Relaxed structures: Fm-3m NbN(100) on Pm-3m LaSn3(100)

5 cells of NbN(100) on 2 of LaSn3(100), with [031] along [011]; the film is strained by −2.9% and −2.9% in the plane and +1.3% along its normal. The learned potential PET-MAD placed the film on the substrate, for up to three pairs of terminations. DFT then relaxed up to 6 Å on each side of the interface, with the rest of the substrate held and the rest of the film rigid, and the same atoms of each slab alone.

The interface (6 La, 30 N, 30 Nb and 18 Sn atoms), relaxed in r2SCAN+rVV10:
84
Lattice="4.7812 4.7812 0 -4.7812 4.7812 0 0 0 40.32" pbc="T T F"
Sn 2.377 2.389 7.141
La -0.011 4.783 7.143
La 4.77 4.783 7.143
Sn 2.377 7.17 7.141
Sn 0.001 2.393 9.4
Sn -2.39 4.785 9.398
Sn 2.391 4.785 9.398
Sn 0.001 7.175 9.4
La 0 0 11.737
Sn -2.391 2.391 11.737
Sn 2.391 2.391 11.737
La 0 4.781 11.737
Sn 0 2.391 14.128
Sn -2.391 4.781 14.128
Sn 2.391 4.781 14.128
Sn 0 7.172 14.128
Sn -2.391 2.391 16.435
Sn 2.389 2.39 16.435
La -0.001 4.781 16.377
La 4.78 4.781 16.614
Sn 0.445 2.562 18.912
Sn -2.22 4.333 18.912
Sn 2.215 5.23 18.912
Sn -0.451 6.998 18.913
N -0.987 1.909 21.709
N 2.864 3.801 21.711
N -0.006 4.78 21.666
N -2.879 5.759 21.71
N 0.972 7.653 21.711
Nb 0.915 2.853 21.846
Nb -1.932 3.858 21.847
Nb 1.92 5.704 21.846
Nb -0.93 6.706 21.847
Nb 4.774 4.781 21.95
Nb -0.944 1.927 23.919
Nb 2.848 3.845 23.919
Nb -0.009 4.784 23.894
Nb -2.862 5.722 23.92
Nb 0.931 7.634 23.92
N 0.964 2.868 24.188
N -1.924 3.81 24.189
N 4.775 4.781 24.168
N 1.91 5.753 24.188
N -0.98 6.699 24.189
N -0.957 1.907 26.263
N 2.864 3.823 26.262
N -0.008 4.783 26.25
N -2.878 5.735 26.264
N 0.954 7.645 26.263
Nb 0.953 2.875 26.544
Nb -1.916 3.821 26.543
Nb 1.908 5.731 26.545
Nb -0.963 6.695 26.545
Nb -0.008 9.553 26.552
Nb -0.974 1.928 28.657
N 0.938 2.883 28.658
N -1.93 3.839 28.658
Nb 2.851 3.841 28.657
Nb -0.018 4.797 28.657
N 4.763 4.796 28.658
Nb -2.886 5.753 28.657
N 1.894 5.752 28.658
N -0.974 6.708 28.658
Nb 0.939 7.666 28.657
N -0.97 1.93 30.836
N 2.855 3.842 30.836
N -0.014 4.798 30.836
N -2.883 5.755 30.836
N 0.942 7.667 30.836
Nb -0.015 0.019 31.062
Nb 0.941 2.887 31.062
Nb -1.927 3.844 31.062
Nb 1.898 5.756 31.062
Nb -0.971 6.712 31.062
Nb -0.969 1.925 32.997
Nb 2.856 3.837 32.997
Nb -0.013 4.793 32.997
Nb -2.881 5.75 32.997
Nb 0.943 7.662 32.997
N -0.012 0.013 33.303
N 0.944 2.881 33.303
N -1.925 3.838 33.303
N 1.9 5.75 33.303
N -0.968 6.706 33.303

The strained slab of Fm-3m NbN(100) alone (30 N and 30 Nb atoms), relaxed in r2SCAN+rVV10:
60
Lattice="4.7812 4.7812 0 -4.7812 4.7812 0 0 0 25.6" pbc="T T F"
N -0.961 1.899 6.903
N 2.864 3.811 6.903
N -0.005 4.767 6.903
N -2.873 5.723 6.903
N 0.952 7.636 6.903
Nb 0.952 2.855 7.266
Nb -1.917 3.811 7.266
Nb 1.908 5.723 7.266
Nb -0.961 6.68 7.266
Nb -0.005 9.548 7.266
Nb -0.96 1.899 9.226
Nb 2.865 3.811 9.226
Nb -0.004 4.767 9.226
Nb -2.873 5.724 9.226
Nb 0.952 7.636 9.226
N 0.952 2.855 9.434
N -1.917 3.811 9.434
N 1.908 5.724 9.434
N -0.96 6.68 9.434
N -0.004 9.549 9.434
N -0.96 1.899 11.501
N 2.865 3.812 11.501
N -0.004 4.768 11.501
N -2.872 5.724 11.501
N 0.953 7.637 11.501
Nb 0.952 2.856 11.829
Nb -1.916 3.812 11.829
Nb 1.909 5.724 11.829
Nb -0.96 6.68 11.829
Nb -0.004 9.549 11.829
Nb -0.958 1.897 13.927
N 0.954 2.852 13.928
N -1.915 3.808 13.928
Nb 2.867 3.81 13.927
Nb -0.002 4.766 13.927
Nb -2.871 5.722 13.927
N 1.91 5.721 13.928
N -0.959 6.677 13.928
Nb 0.954 7.635 13.927
N -0.002 9.546 13.928
N -0.954 1.899 16.106
N 2.87 3.811 16.106
N 0.002 4.767 16.106
N -2.867 5.724 16.106
N 0.958 7.636 16.106
Nb 0.957 2.856 16.332
Nb -1.912 3.812 16.332
Nb 1.913 5.725 16.332
Nb -0.955 6.681 16.332
Nb 0.001 9.55 16.332
Nb -0.953 1.894 18.268
Nb 2.872 3.806 18.268
Nb 0.003 4.762 18.268
Nb -2.866 5.719 18.268
Nb 0.959 7.631 18.268
N 0.96 2.85 18.574
N -1.909 3.807 18.574
N 1.916 5.719 18.574
N -0.953 6.675 18.574
N 0.004 9.544 18.574

The interface (6 La, 30 N, 30 Nb and 18 Sn atoms), relaxed in r2SCAN+rVV10:
84
Lattice="4.7812 4.7812 0 -4.7812 4.7812 0 0 0 40.32" pbc="T T F"
Sn -0.007 2.398 7.082
Sn -2.386 4.755 7.076
Sn 2.395 4.755 7.076
Sn -0.007 7.18 7.082
Sn -2.389 2.389 9.2
Sn -2.389 7.17 9.2
La -0.003 4.781 9.698
La 4.778 4.781 9.698
Sn 0 2.391 11.947
Sn -2.391 4.781 11.947
Sn 2.391 4.781 11.947
Sn 0 7.172 11.947
La 0 0 14.338
Sn -2.391 2.391 14.338
Sn 2.391 2.391 14.338
La 0 4.781 14.338
Sn 0.081 2.391 16.677
Sn 2.425 4.672 16.676
Sn -2.43 4.741 16.84
Sn 0.046 7.214 16.799
La 0.149 4.651 18.992
Sn -2.261 7.064 18.951
La -0.227 0.31 19.145
Sn 2.113 7.409 19.356
N 0.676 4.188 21.586
N -0.209 1.158 21.711
N -1.147 7.99 21.758
Nb 1.663 2.258 21.925
N -2.108 5.091 21.897
N 1.739 6.94 21.884
Nb -1.118 3.124 21.978
Nb 2.585 5.017 21.976
Nb -0.264 6.121 22.045
Nb -3.93 4.036 22.057
Nb 0.773 4.061 23.936
Nb -0.183 1.279 23.968
Nb -1.147 7.936 24.024
Nb -2.128 5.016 24.076
Nb 1.675 7.018 24.076
N 1.751 2.167 24.232
N 2.679 5.089 24.181
N -0.205 5.973 24.245
N -1.157 3.144 24.256
N -4.071 4.154 24.326
N 0.784 4.11 26.16
N -0.225 1.237 26.317
N -1.153 7.891 26.343
N -2.127 5.074 26.4
N 1.744 7.001 26.383
Nb 1.681 2.227 26.632
Nb -1.083 3.18 26.634
Nb -4.06 4.122 26.648
Nb 2.649 5.037 26.633
Nb -0.162 5.968 26.63
Nb -0.201 1.239 28.747
N 1.712 2.194 28.748
N -1.157 3.151 28.748
N -4.026 4.107 28.748
Nb 0.756 4.108 28.747
Nb -2.113 5.064 28.747
N 2.668 5.063 28.748
N -0.201 6.019 28.748
Nb 1.712 6.977 28.747
Nb -1.157 7.933 28.747
N -0.197 1.241 30.926
N 0.759 4.109 30.926
N -2.109 5.066 30.926
N 1.716 6.978 30.926
N -1.153 7.934 30.926
Nb 1.715 2.198 31.152
Nb -1.154 3.155 31.152
Nb -4.023 4.111 31.152
Nb 2.671 5.067 31.152
Nb -0.198 6.023 31.152
Nb -0.196 1.236 33.087
Nb 0.761 4.104 33.087
Nb -2.108 5.061 33.087
Nb 1.717 6.973 33.087
Nb -1.152 7.929 33.087
N 1.717 2.193 33.394
N -1.151 3.149 33.394
N -4.02 4.105 33.394
N 2.674 5.061 33.394
N -0.195 6.018 33.394
